Relaxed structures: amorphous SiO2/HfO2 with an oxide layer of 75% Dy and 25% V

Each slab has the added oxide between SiO2 below and HfO2 above. Learned potentials melted, quenched and relaxed it. DFT then relaxed only its middle, for up to 12 steps.

A slab (Dy6Hf24O110Si24V2), relaxed in r2SCAN:
166
Lattice="10.5 0 0 0 10.5 0 0 0 29" pbc="T T F"
O 0.204 5.249 5.048
O 2.096 7.242 5.181
O 9.776 2.42 5.303
O 7.091 1.838 5.448
O 10 7.893 5.404
O 7.37 8.236 5.386
O 4.869 7.239 5.517
O 8.949 10.359 5.512
Si 0.604 6.722 5.668
Si 8.625 1.405 5.934
Si 10.411 3.842 5.885
Si 3.409 7.758 6.026
Si 8.78 8.806 5.985
O 4.255 3.054 6.053
O 3.461 9.398 6.05
Si 6.324 7.329 6.239
Si 5.748 2.313 6.336
O 7.015 5.874 6.428
O 1.421 3.504 6.468
O 9.135 4.276 6.798
O 5.224 0.851 6.857
O 2.651 1.291 7.044
Si 2.862 2.906 6.974
Si 3.783 0.12 7.082
O 6.499 3.457 7.208
Si 7.624 4.631 7.252
O 0.657 6.54 7.286
O 3.221 7.095 7.504
O 8.755 1.414 7.578
O 8.639 8.682 7.633
O 6.136 8.044 7.702
Si 1.826 6.92 8.327
O 3.176 3.6 8.433
O 3.758 9.966 8.543
Si 7.291 8.768 8.592
O 7.843 4.937 8.816
O 7.026 10.352 8.84
Si 8.169 1.016 9.004
O 1.954 8.228 9.347
O 1.882 5.666 9.356
O 7.659 2.386 9.664
Si 2.42 4.185 9.716
Si 3.23 9.164 9.835
O 9.275 0.356 9.966
O 7.204 7.969 10.005
O 1.268 3.133 10.103
Si 7.988 3.931 10.091
O 4.619 8.461 10.323
O 9.485 4.214 10.597
O 3.486 4.254 10.943
O 5.375 6.102 10.935
Si 5.87 7.626 10.911
O 2.898 10.108 11.108
Si 0.194 3.403 11.312
O 7.014 4.125 11.345
Si 9.414 0.565 11.571
O 5.355 2.011 11.844
O 10.074 2.01 11.855
Si 4.255 5.383 11.85
O 10.289 9.779 12.019
Dy 5.947 10.477 12.295
O 8.056 0.542 12.433
Si 6.198 3.235 12.421
O 0.954 4.252 12.421
O 6.191 8.188 12.383
O 3.223 6.269 12.633
Si 2.725 10.393 12.738
O 4.994 4.337 12.948
O 1.965 1.274 12.972
O 1.857 9.138 13.332
Dy 2.932 3.065 13.392
Si 0.258 9.287 13.477
O 4.135 10.395 13.545
Dy 1.287 6.126 13.696
O 7.001 2.871 13.77
O 10.254 7.827 13.972
O 7.19 5.657 14.134
Dy 6.291 7.757 14.545
O 6.451 10.217 14.461
O 10.134 10.183 14.691
Dy 8.25 1.127 14.754
O 1.955 4.368 14.811
O 4.338 2.299 14.966
O 9.882 5.355 15.029
Si 8.329 5.711 15.261
Dy 5.814 3.981 15.378
O 2.227 7.251 15.383
O 9.649 2.477 15.539
O 4.865 6.16 15.464
Hf 4.975 0.512 15.634
O 8.193 7.293 15.72
O 4.673 8.772 15.763
Hf 0.428 3.799 15.986
Hf 9.71 8.565 16.013
V 3.724 7.326 16.097
O 6.609 1.872 16.255
O 7.645 4.876 16.504
O 1.946 2.504 16.643
O 8.237 9.677 16.679
O 3.235 0.26 16.854
O 0.052 7.802 17.567
V 2.188 1.276 17.698
O 3.536 7.155 17.742
O 0.247 4.262 17.845
O 5.638 0.225 17.933
O 5.525 3.896 17.939
O 0.715 0.437 17.98
Hf 6.831 2.11 18.288
O 6.295 7.378 18.262
Hf 7.119 5.45 18.438
Hf 7.208 9.282 18.418
O 8.157 0.756 18.903
O 8.045 3.569 18.949
O 3.238 1.895 19.089
O 8.787 6.001 19.245
Hf 4.482 7.297 19.544
Hf 10.28 7.425 19.508
O 8.781 8.88 19.496
Hf 10.005 0.261 19.624
Hf 4.366 3.899 19.65
Hf 9.948 4.075 19.576
O 3.459 9.032 19.615
Hf 4.453 0.17 19.666
O 3.422 5.553 19.697
O 5.718 2.092 20.03
O 0.231 2.166 20.056
O 5.893 5.452 20.078
O 5.961 9.257 20.109
O 0.63 5.66 20.158
O 0.684 9.166 20.151
O 4.663 0.372 21.745
O 9.914 0.373 21.744
O 4.663 3.873 21.747
O 9.913 3.872 21.741
O 4.663 7.371 21.743
O 9.912 7.378 21.743
O 1.942 0.377 21.938
O 7.192 0.37 21.944
O 1.942 3.875 21.94
O 7.19 3.869 21.94
O 1.941 7.377 21.935
O 7.191 7.373 21.942
Hf 0.827 2.126 22.226
Hf 6.076 2.119 22.23
Hf 0.827 5.627 22.224
Hf 6.077 5.621 22.228
Hf 0.824 9.127 22.224
Hf 6.076 9.122 22.229
Hf 3.41 0.373 23.33
Hf 8.664 0.371 23.332
Hf 3.413 3.874 23.331
Hf 8.664 3.871 23.327
Hf 3.411 7.375 23.327
Hf 8.663 7.374 23.329
O 4.707 2.122 23.703
O 9.958 2.125 23.7
O 4.709 5.626 23.703
O 9.96 5.626 23.697
O 4.702 9.122 23.697
O 9.955 9.127 23.699
O 2.265 2.126 23.755
O 7.517 2.122 23.757
O 2.267 5.627 23.75
O 7.519 5.621 23.752
O 2.26 9.126 23.754
O 7.512 9.123 23.762

A slab (Dy6Hf24O110Si24V2), relaxed in r2SCAN:
166
Lattice="10.5 0 0 0 10.5 0 0 0 29" pbc="T T F"
O 7.592 0.254 5.069
O 5.003 0.852 5.059
O 8.409 8.034 5.074
O 2.281 0.068 5.345
O 10.147 10.115 5.295
O 7.334 5.437 5.446
O 4.732 4.597 5.509
O 6.743 2.852 5.615
Si 8.635 9.6 5.596
Si 6.46 1.243 5.729
O 3.147 2.494 5.812
O 2.041 4.934 5.782
Si 3.574 0.929 5.857
O 9.927 5.965 5.879
Si 8.407 6.592 5.905
Si 6.264 4.363 6.064
Si 3.355 4.049 6.197
Si 0.918 10.482 6.243
Si 0.693 5.272 6.65
O 0.814 1.424 6.966
O 8.428 9.501 7.206
O 3.861 0.274 7.333
O 6.341 0.931 7.322
O 0.218 3.897 7.315
O 7.872 6.981 7.397
O 0.94 9.397 7.447
O 5.873 8.886 7.513
O 6.105 4.55 7.696
O 3.555 4.084 7.823
O 1.153 6.205 7.878
Si 7.405 8.448 7.901
Si 5.293 10.36 7.974
Si 0.314 2.493 8.056
O 9.287 2.164 8.449
Si 4.897 4.13 8.737
Si 0.614 9.555 9.039
Si 1.319 6.793 9.335
O 1.268 2.513 9.379
O 5.389 2.787 9.48
O 0.271 8.033 9.537
O 7.369 8.436 9.532
O 2.879 7.178 9.588
O 5.128 10.332 9.556
O 9.821 10.4 9.556
Si 9.093 1.35 9.843
O 1.969 10.043 9.754
O 4.641 5.206 9.874
O 7.532 1.312 10.17
O 0.786 5.83 10.52
Si 3.935 6.442 10.595
Si 6.42 2.416 10.71
Si 1.004 2.371 11.009
O 5.217 7.347 10.977
Si 6.711 8.027 10.973
O 9.902 2.067 11.061
Si 5.132 10.445 11.146
O 7.11 3.66 11.394
Si 2.137 10.115 11.397
O 1.802 1.17 11.714
O 5.492 1.427 11.658
O 7.769 7.076 11.702
O 1.524 3.687 11.774
O 3.041 5.926 11.843
O 6.306 9.445 11.775
O 3.735 9.935 11.773
Si 1.541 5.282 11.905
O 1.216 8.995 12.029
Dy 10.079 7.635 12.123
Dy 6.917 5.161 12.898
O 4.929 4.23 13.048
O 0.614 5.925 13.035
O 9.882 3.51 13.787
O 9.125 8.602 13.784
O 8.728 6.021 14.166
Dy 5.802 9.825 14.304
O 6.676 7.691 14.44
V 5.13 3.372 14.501
O 5.387 1.657 14.663
Si 8.248 7.521 14.687
O 0.819 10.184 14.747
O 6.8 3.908 14.758
V 10.049 4.755 14.758
O 7.607 0.078 15.099
O 3.999 9.464 15.339
O 1.228 4.973 15.478
Hf 9.533 9.928 15.55
O 4.205 4.034 15.711
O 1.851 7.531 15.831
Hf 2.153 9.457 15.949
Dy 7.503 2.148 15.988
O 8.908 7.915 16.131
O 9.253 4.254 16.169
O 9.502 1.248 16.301
Si 1.62 6.119 16.542
O 0.347 9.566 17.354
O 2.856 5.952 17.629
O 5.825 2.328 17.69
O 0.406 6.168 17.659
Dy 4.47 4.263 17.936
O 5.681 6.116 17.856
O 2.992 9.814 17.858
O 5.693 9.78 17.894
O 3.149 2.416 18.039
Dy 4.552 7.91 18.043
O 8.466 9.717 18.037
O 0.365 2.711 18.113
O 8.339 2.661 18.052
O 8.454 6.127 18.177
Hf 9.518 7.896 18.216
Hf 9.706 0.988 18.309
Hf 9.606 4.367 18.316
Hf 4.5 0.868 18.381
Hf 1.829 2.662 19.495
Hf 1.821 6.113 19.544
Hf 6.915 6.094 19.487
O 0.629 7.909 19.512
Hf 1.823 9.58 19.535
Hf 7.029 9.645 19.517
O 0.714 0.746 19.634
Hf 6.989 2.621 19.57
O 5.899 4.288 19.659
O 0.598 4.546 19.719
O 5.946 7.911 19.703
O 5.86 0.898 19.878
O 3.12 4.432 19.891
O 3.16 7.84 19.866
O 3.208 0.784 20.007
O 8.436 0.92 19.973
O 8.418 4.31 19.991
O 8.448 7.972 19.953
O 2.034 2.625 21.623
O 7.283 2.629 21.634
O 2.031 6.129 21.627
O 7.279 6.131 21.64
O 2.03 9.62 21.623
O 7.277 9.624 21.636
O 4.563 2.624 21.824
O 9.81 2.626 21.828
O 4.561 6.125 21.821
O 9.808 6.126 21.828
O 4.559 9.622 21.829
O 9.806 9.622 21.832
Hf 3.449 0.873 22.106
Hf 8.698 0.874 22.118
Hf 3.447 4.374 22.106
Hf 8.695 4.375 22.12
Hf 3.444 7.873 22.109
Hf 8.692 7.874 22.122
Hf 0.788 2.622 23.211
Hf 6.033 2.623 23.218
Hf 0.782 6.123 23.214
Hf 6.027 6.123 23.221
Hf 0.786 9.62 23.213
Hf 6.031 9.622 23.221
O 2.081 0.871 23.577
O 4.886 0.875 23.64
O 7.328 0.876 23.589
O 10.141 0.874 23.64
O 2.081 4.37 23.58
O 4.884 4.376 23.637
O 7.327 4.371 23.595
O 10.14 4.376 23.642
O 2.081 7.876 23.587
O 4.884 7.87 23.64
O 7.327 7.878 23.6
O 10.138 7.871 23.644

A slab (Dy6Hf24O110Si24V2), relaxed in r2SCAN:
166
Lattice="10.5 0 0 0 10.5 0 0 0 29" pbc="T T F"
O 1.678 7.81 5.027
O 2.26 10.498 5.26
O 1.025 2.388 5.47
O 1.518 5.007 5.525
O 9.948 6.637 5.492
O 4.038 8.484 5.679
O 7.526 5.428 5.798
Si 1.042 6.544 5.809
Si 2.509 8.99 5.785
Si 2.102 1.363 6.135
O 3.497 2.172 6.125
O 5.747 3.474 6.2
Si 0.705 3.779 6.245
O 9.637 4.157 6.218
O 5.216 6.1 6.16
O 5.687 0.768 6.285
Si 9.001 5.64 6.347
Si 6.244 4.941 6.646
Si 4.978 2.168 6.74
Si 4.938 7.596 6.688
O 6.199 8.6 6.96
O 2.074 9.091 7.338
O 1.365 6.654 7.408
Si 6.011 10.142 7.426
O 1.629 1.094 7.684
O 0.963 3.523 7.847
O 8.922 6.267 7.839
O 7.383 0.137 8.094
O 9.574 1.588 8.143
O 4.189 7.248 8.056
O 6.573 4.87 8.253
Si 1.471 7.997 8.333
O 4.911 2.234 8.383
Si 0.591 2.062 8.487
O 4.709 10.22 8.452
O 10.448 8.305 8.76
Si 8.236 1.189 8.962
O 7.384 2.581 9.053
Si 6.146 3.558 9.126
O 3.711 4.94 9.118
Si 9.463 7.004 9.201
Si 3.605 6.541 9.383
Si 4.605 0.923 9.551
O 2.311 7.523 9.617
O 0.852 2.017 10.055
O 10.121 5.784 10.102
O 8.297 7.648 10.123
O 3.232 1.259 10.25
O 8.67 0.789 10.432
O 5.471 3.786 10.53
O 5.747 0.897 10.662
Si 4.091 4.687 10.884
O 4.193 6.356 10.903
Si 2.163 2.275 10.959
O 2.638 3.819 10.973
O 9.392 3.347 11.18
Si 9.574 4.962 11.434
Si 8.953 1.856 11.644
O 8.095 5.605 11.731
Si 7.908 7.249 11.686
O 6.39 7.772 11.914
Si 6.16 1.159 12.265
O 7.517 2.027 12.358
O 1.817 2.071 12.492
O 9.926 0.965 12.572
O 4.242 4.525 12.597
O 0.072 5.131 12.687
O 8.928 7.81 12.811
O 6.562 10.188 12.823
O 5.04 2.049 12.991
Si 5.78 8.704 13.129
O 4.237 8.898 13.351
Dy 2.038 4.284 13.491
Si 4.958 3.543 13.729
V 0.752 1.189 13.848
O 1.723 10.388 13.967
Dy 8.73 9.568 14.17
O 6.283 4.106 14.356
O 6.579 8.185 14.443
Dy 9.991 6.316 14.631
O 0.929 2.748 14.722
O 3.715 3.511 14.798
O 10 0.76 15.025
O 1.649 5.843 14.95
O 10.194 8.431 15.238
O 5.388 0.183 15.315
Dy 3.506 9.785 15.26
O 9.413 4.369 15.755
O 2.889 1.367 16.039
O 8.308 6.747 16.049
O 7.909 2.168 16.181
Hf 9.871 2.509 16.15
Dy 7.223 4.469 16.248
O 7.962 9.631 16.252
Hf 6.692 7.869 16.424
O 3.612 7.924 16.513
V 3.575 2.743 16.619
Hf 6.599 0.715 16.698
Hf 2.344 6.377 16.811
O 5.22 2.471 16.851
O 3.16 4.566 17.175
Hf 9.653 8.339 17.199
O 6.029 6.19 17.304
O 0.506 6.862 17.39
O 5.772 9.281 17.645
O 10.266 10.02 17.947
O 10.457 2.439 18.014
O 3.16 10.077 18.189
O 2.88 2.549 18.331
O 7.172 4.073 18.438
O 7.925 7.933 18.401
Hf 4.08 8.373 18.595
O 6.858 0.944 18.702
O 3.16 6.589 18.731
Hf 3.426 4.411 19.336
Hf 6.784 6.089 19.25
Hf 10.141 0.838 19.41
Dy 10.092 4.162 19.501
Hf 3.415 0.993 19.564
Hf 6.855 9.459 19.552
O 5.667 7.737 19.703
O 4.794 2.55 19.84
Hf 6.818 2.695 19.812
O 8.838 2.387 20.007
O 1.62 4.762 20.012
O 1.506 0.645 20.115
O 5.191 5.143 20.067
O 8.53 5.51 20.099
O 8.626 10.209 20.135
O 4.991 10.259 20.098
O 3.329 3.82 21.728
O 6.832 3.821 21.729
O 10.332 3.822 21.731
O 3.331 9.071 21.716
O 6.829 9.073 21.717
O 10.332 9.076 21.715
O 3.33 1.097 21.911
O 6.831 1.097 21.915
O 10.331 1.101 21.913
O 3.331 6.344 21.922
O 6.832 6.345 21.921
O 10.332 6.347 21.911
Hf 1.58 5.23 22.212
Hf 5.081 5.231 22.213
Hf 8.582 5.23 22.213
Hf 1.58 10.482 22.199
Hf 5.08 10.481 22.197
Hf 8.581 10.484 22.198
Hf 3.331 2.563 23.307
Hf 6.831 2.563 23.309
Hf 10.331 2.563 23.311
Hf 3.331 7.819 23.304
Hf 6.832 7.819 23.303
Hf 10.332 7.818 23.298
O 1.581 1.413 23.73
O 5.079 1.414 23.727
O 8.581 1.414 23.731
O 1.582 3.856 23.684
O 5.08 3.856 23.682
O 8.58 3.856 23.685
O 1.576 6.669 23.733
O 5.081 6.669 23.736
O 8.585 6.67 23.733
O 1.58 9.109 23.669
O 5.079 9.11 23.671
O 8.578 9.109 23.667

A slab (Dy6Hf24O110Si24V2), relaxed in r2SCAN:
166
Lattice="10.5 0 0 0 10.5 0 0 0 30" pbc="T T F"
O 0.426 2.668 5.423
O 3.056 2.138 5.545
O 5.72 2.302 5.487
O 8.345 2.953 5.575
O 6.562 4.777 6.053
Si 6.883 3.196 6.183
Si 4.426 1.811 6.335
Si 9.728 3.36 6.283
Si 1.737 2.535 6.378
O 10.031 4.957 6.408
O 4.343 6.039 6.377
O 3.531 8.483 6.456
O 1.696 6.511 6.556
O 4.562 0.267 6.712
Si 3.181 6.99 6.958
O 1.871 3.975 7.147
Si 5.746 5.693 7.102
Si 0.891 5.282 7.248
O 1.403 1.349 7.454
O 6.633 6.939 7.59
Si 4.098 9.515 7.579
O 4.299 2.592 7.759
O 6.863 2.815 7.777
O 9.836 2.84 7.837
O 9.449 0.381 8.312
Si 0.095 1.511 8.41
O 5.412 4.876 8.463
O 5.341 8.984 8.468
Si 5.512 3.273 8.578
O 3.284 7.019 8.592
O 7.892 8.933 8.64
O 2.936 9.624 8.73
O 0.522 5.616 8.787
Si 6.588 8.017 8.794
Si 8.526 10.165 9.425
Si 2.844 8.258 9.592
O 0.5 1.607 9.931
O 7.394 0.675 10.014
O 1.339 7.873 9.97
O 5.739 2.757 10.088
Si 0.789 6.363 10.214
O 6.479 7.361 10.26
O 9.324 9.453 10.645
O 4.743 0.449 10.665
Si 6.098 1.321 10.781
O 3.687 8.481 10.946
O 1.865 5.513 11.094
O 9.961 6.766 11.076
O 2.244 2.895 11.277
Si 0.789 2.154 11.415
Si 9.463 8.208 11.683
Si 4.364 9.756 11.711
Si 6.499 7.753 11.837
O 10.123 3.119 11.93
Si 2.643 4.324 11.889
O 4.259 4.571 11.974
O 5.89 9.231 12.094
O 6.526 1.56 12.33
O 0.888 0.833 12.363
O 8.027 7.823 12.351
O 5.614 6.714 12.672
Dy 8.204 2.872 12.823
O 10.397 8.852 12.848
O 3.54 10.265 12.963
Si 5.276 5.198 13.107
Si 10.418 10.439 13.294
O 8.948 0.591 13.388
O 2.143 4.23 13.437
O 6.682 4.481 13.45
Dy 6.902 0.502 14.392
O 4.349 5.242 14.479
O 5.242 9.065 14.613
O 0.737 10.388 14.744
Si 2.876 4.619 14.808
O 7.758 2.485 14.896
Dy 3.42 10.163 15.069
O 1.841 5.723 15.424
O 7.688 9.165 15.524
O 4.994 1.153 15.703
O 7.001 6.644 15.705
V 6.248 8.228 15.69
Dy 7.474 4.447 15.797
O 3.012 3.429 15.889
O 3.057 8.024 16.086
O 0.334 8.205 16.153
Si 0.513 9.914 16.3
V 1.741 7.125 16.419
O 9.226 5.416 16.937
O 1.967 10.337 16.905
Hf 4.439 2.605 16.971
Dy 8.668 7.63 17.047
O 9.66 10.272 17.035
O 5.811 4.012 17.056
O 5.817 8.564 17.241
O 1.591 6.551 18.008
O 4.105 1.191 18.457
O 7.53 6.311 18.706
O 7.761 1.024 18.806
O 4.009 3.698 18.825
O 8.005 8.882 18.768
O 0.649 1.183 18.882
O 7.682 3.75 18.881
O 0.711 4.061 18.912
Hf 9.316 4.928 18.913
O 4.223 6.211 18.869
O 0.685 9.087 18.908
Dy 5.948 10.212 18.887
O 3.961 9.091 18.977
Hf 5.919 5.068 19.142
Hf 2.362 10.383 19.073
Hf 9.466 10.457 19.142
Hf 2.504 5.09 19.244
O 9.656 6.609 19.99
Hf 4.18 2.372 20.421
Hf 7.66 2.354 20.377
Hf 0.649 2.524 20.389
Hf 4.197 7.692 20.362
Hf 7.681 7.668 20.363
O 5.858 1.303 20.526
Hf 0.715 7.854 20.453
O 2.476 1.31 20.564
O 5.96 6.517 20.631
O 2.341 6.572 20.577
O 9.433 1.334 20.7
O 6.019 8.998 20.738
O 5.863 3.844 20.786
O 9.416 3.853 20.809
O 2.44 3.85 20.877
O 2.365 9.135 20.876
O 9.433 9.066 20.872
O 0.673 2.689 22.513
O 4.175 2.689 22.51
O 7.683 2.686 22.514
O 0.673 7.94 22.503
O 4.174 7.941 22.503
O 7.678 7.936 22.505
O 0.671 5.214 22.705
O 4.173 5.213 22.706
O 7.675 5.213 22.706
O 0.673 10.467 22.697
O 4.177 10.467 22.699
O 7.676 10.464 22.694
Hf 2.421 4.099 22.996
Hf 5.924 4.101 22.997
Hf 9.423 4.096 23
Hf 5.925 9.35 22.987
Hf 9.424 9.346 22.983
Hf 2.423 9.352 22.983
Hf 0.673 1.432 24.093
Hf 4.176 1.435 24.092
Hf 7.677 1.429 24.092
Hf 0.672 6.688 24.089
Hf 4.171 6.689 24.09
Hf 7.674 6.686 24.092
O 2.424 0.285 24.512
O 5.928 0.285 24.515
O 9.422 0.28 24.513
O 2.425 2.726 24.467
O 5.923 2.727 24.467
O 9.425 2.724 24.475
O 2.421 5.539 24.52
O 5.923 5.541 24.519
O 9.421 5.537 24.522
O 2.42 7.98 24.455
O 5.92 7.981 24.461
O 9.424 7.979 24.461

A slab (Dy6Hf24O110Si24V2), relaxed in r2SCAN:
166
Lattice="10.5 0 0 0 10.5 0 0 0 29" pbc="T T F"
O 8.34 2.939 5.069
O 9.342 5.638 5.308
O 2.795 9.296 5.499
O 0.24 7.899 5.633
O 4.373 0.968 5.657
O 0.444 3.66 5.667
Si 9.357 4.074 5.755
O 2.63 5.498 5.773
O 7.881 7.636 6.029
O 5.598 9.187 6.079
O 5.832 3.13 6.197
Si 9.432 7.019 6.176
Si 4.148 9.952 6.205
O 2.979 3.093 6.274
Si 1.805 4.212 6.399
O 5.072 6.774 6.367
Si 1.552 8.604 6.372
Si 4.413 2.364 6.505
Si 7.42 2.819 6.477
Si 6.339 7.835 6.643
Si 3.541 6.37 6.822
O 8.438 3.956 7.153
O 2.469 7.542 7.236
O 0.802 9.751 7.236
O 7.462 1.465 7.41
O 9.897 6.681 7.716
O 3.784 10.035 7.797
O 1.189 4.68 7.856
O 4.423 2.023 8.094
O 3.766 5.393 8.096
O 6.7 7.83 8.221
Si 0.62 0.262 8.475
O 9.77 1.144 8.461
O 1.883 1.278 8.475
Si 3.447 0.871 8.659
Si 0.252 5.694 8.717
Si 8.202 1.289 8.865
O 8.09 2.751 9.541
O 5.788 4.001 9.461
Si 4.554 5.084 9.492
O 9.758 4.863 9.639
O 1.013 6.834 9.642
O 0.602 9.669 9.701
Si 6.152 7.768 9.801
O 7.673 0.231 9.948
O 5.13 6.503 9.912
O 3.693 0.585 10.209
O 5.228 9.051 10.201
Si 1.212 8.3 10.327
Si 6.9 3.355 10.433
O 2.787 8.523 10.561
O 3.626 4.438 10.664
Si 3.91 9.645 10.917
O 7.212 7.535 10.963
Si 9.218 4.756 11.139
O 7.592 4.578 11.295
O 6.569 2.122 11.434
Si 7.386 0.681 11.517
O 9.954 3.459 11.767
O 0.586 8.25 11.833
O 9.548 6.102 11.909
O 1.777 1.825 11.999
Si 3.671 4.539 12.297
O 6.41 10.161 12.252
O 8.741 0.64 12.409
O 3.707 9.982 12.521
V 0.96 3.116 12.586
O 2.057 4.494 12.671
O 4.356 5.926 12.71
Si 10.159 7.325 12.751
Dy 6.639 6.72 12.885
O 4.439 3.353 13.108
O 8.839 8.019 13.432
O 5.208 7.999 13.752
Hf 5.375 9.956 13.873
Dy 2.153 0.714 13.999
O 0.47 6.771 14.03
O 0.624 2.533 14.125
Dy 3.094 7.284 14.077
Hf 8.962 10.19 14.149
O 0.448 9.869 14.429
O 5.548 1.414 14.594
O 8.899 4.763 14.551
Si 4.682 2.816 14.657
O 7.15 9.647 14.936
O 3.558 9.529 15.123
O 3.21 2.305 15.155
O 3.073 5.573 15.245
O 8.741 1.261 15.338
Hf 9.174 6.544 15.261
O 7.171 6.833 15.279
O 5.563 3.753 15.636
Dy 9.687 3.235 15.781
O 1.437 0.846 16.174
O 1.728 7.71 16.158
O 9.382 8.582 16.191
Hf 0.751 9.376 16.471
Dy 6.842 1.408 16.626
Si 4.177 9.233 16.646
Hf 1.807 5.759 16.715
O 5.001 7.803 16.712
Hf 7.057 8.518 16.668
O 1.257 3.663 16.78
O 10.057 5.74 16.874
O 5.472 10.161 16.86
Dy 5.578 5.519 16.967
V 2.213 2.228 17.058
O 8.314 2.95 17.444
O 3.811 2.747 17.598
O 2.946 9.596 17.625
O 3.479 5.892 17.795
O 7.633 6.897 17.816
O 7.878 10.069 17.79
O 1.708 1.615 18.523
O 0.429 9.826 18.539
O 6.091 4.341 18.792
O 0.993 6.425 18.807
Hf 9.344 6.408 18.816
O 6.253 1.833 18.908
Hf 7.772 3.098 19.323
Hf 9.06 10.046 19.31
Hf 4.624 2.964 19.374
Hf 2.409 10.236 19.472
Hf 2.777 6.466 19.582
O 8.921 4.79 19.817
O 8.931 1.409 19.942
O 9.121 8.133 19.898
O 3.308 8.37 19.931
O 3.722 1.134 19.973
O 3.641 4.685 20.04
O 2.311 3.013 21.612
O 7.562 3.013 21.603
O 2.312 6.512 21.614
O 7.563 6.513 21.602
O 2.311 10.015 21.613
O 7.562 10.014 21.603
O 4.837 3.008 21.808
O 10.089 3.01 21.803
O 4.837 6.508 21.806
O 10.09 6.51 21.801
O 4.837 10.009 21.808
O 10.088 10.008 21.804
Hf 3.724 1.259 22.1
Hf 8.976 1.259 22.088
Hf 3.724 4.758 22.099
Hf 8.976 4.759 22.087
Hf 3.725 8.258 22.098
Hf 8.976 8.258 22.087
Hf 1.059 3.008 23.195
Hf 6.313 3.008 23.19
Hf 1.058 6.508 23.195
Hf 6.312 6.507 23.189
Hf 1.059 10.008 23.196
Hf 6.313 10.007 23.19
O 2.353 1.262 23.572
O 5.166 1.258 23.621
O 7.606 1.261 23.56
O 10.412 1.259 23.616
O 2.353 4.759 23.571
O 5.166 4.758 23.62
O 7.605 4.761 23.558
O 10.412 4.76 23.617
O 2.353 8.261 23.569
O 5.165 8.257 23.621
O 7.605 8.26 23.557
O 10.411 8.257 23.617
